Relaxed crystal structures

Co5Al4Ge2 (P-3m1), relaxed in r2SCAN:
{"group": "P-3m1", "cell": {"a": 3.991, "c": 9.651}, "sites": [["Co", "1a", 0, 0, 0], ["Al", "2d", "1/3", "2/3", 0.0829], ["Co", "2d", "2/3", "1/3", 0.1694], ["Al", "2c", 0, 0, 0.2554], ["Co", "2d", "1/3", "2/3", 0.3334], ["Ge", "2d", "2/3", "1/3", 0.4203]]}

Co5Al4P2 (P-3m1), relaxed in r2SCAN:
{"group": "P-3m1", "cell": {"a": 3.978, "c": 9.475}, "sites": [["Co", "1a", 0, 0, 0], ["Al", "2d", "1/3", "2/3", 0.0839], ["Co", "2d", "2/3", "1/3", 0.1807], ["Al", "2c", 0, 0, 0.2606], ["Co", "2d", "1/3", "2/3", 0.3568], ["P", "2d", "2/3", "1/3", 0.4104]]}

Co2AlGe (Pmma), relaxed in r2SCAN:
{"group": "Pmma", "cell": {"a": 4.027, "b": 2.869, "c": 8.053}, "sites": [["Co", "2e", 0.25, 0, 0.1154], ["Co", "2e", 0.25, 0, 0.6291], ["Ge", "2f", 0.25, 0.5, 0.866], ["Al", "2f", 0.25, 0.5, 0.3792]]}

Co3Al2Ge4 (P-3m1), relaxed in r2SCAN:
{"group": "P-3m1", "cell": {"a": 3.932, "c": 9.738}, "sites": [["Co", "1a", 0, 0, 0], ["Al", "2d", "1/3", "2/3", 0.087], ["Ge", "2c", 0, 0, 0.2424], ["Co", "2d", "1/3", "2/3", 0.3407], ["Ge", "2d", "2/3", "1/3", 0.411]]}

Co2AlP (P4/mmm), relaxed in r2SCAN:
{"group": "P4/mmm", "cell": {"a": 3.732, "c": 7.696}, "sites": [["Al", "1a", 0, 0, 0], ["Al", "1c", 0.5, 0.5, 0], ["Co", "4i", 0, 0.5, 0.2107], ["P", "2g", 0, 0, 0.3535]]}

Co2AlC (P4/mmm), relaxed in r2SCAN:
{"group": "P4/mmm", "cell": {"a": 3.698, "c": 5.952}, "sites": [["Al", "1a", 0, 0, 0], ["Al", "1c", 0.5, 0.5, 0], ["Co", "4i", 0, 0.5, 0.2772], ["C", "2g", 0, 0, 0.3766]]}

Co4Al2CAs (P4mm), relaxed in r2SCAN:
{"group": "P4mm", "cell": {"a": 3.78, "c": 6.447}, "sites": [["Al", "1a", 0, 0, -0.03], ["Al", "1b", 0.5, 0.5, 0.0022], ["Co", "2c", 0.5, 0, 0.2836], ["C", "1a", 0, 0, 0.2922], ["As", "1b", 0.5, 0.5, 0.5474], ["Co", "2c", 0.5, 0, 0.7514]]}
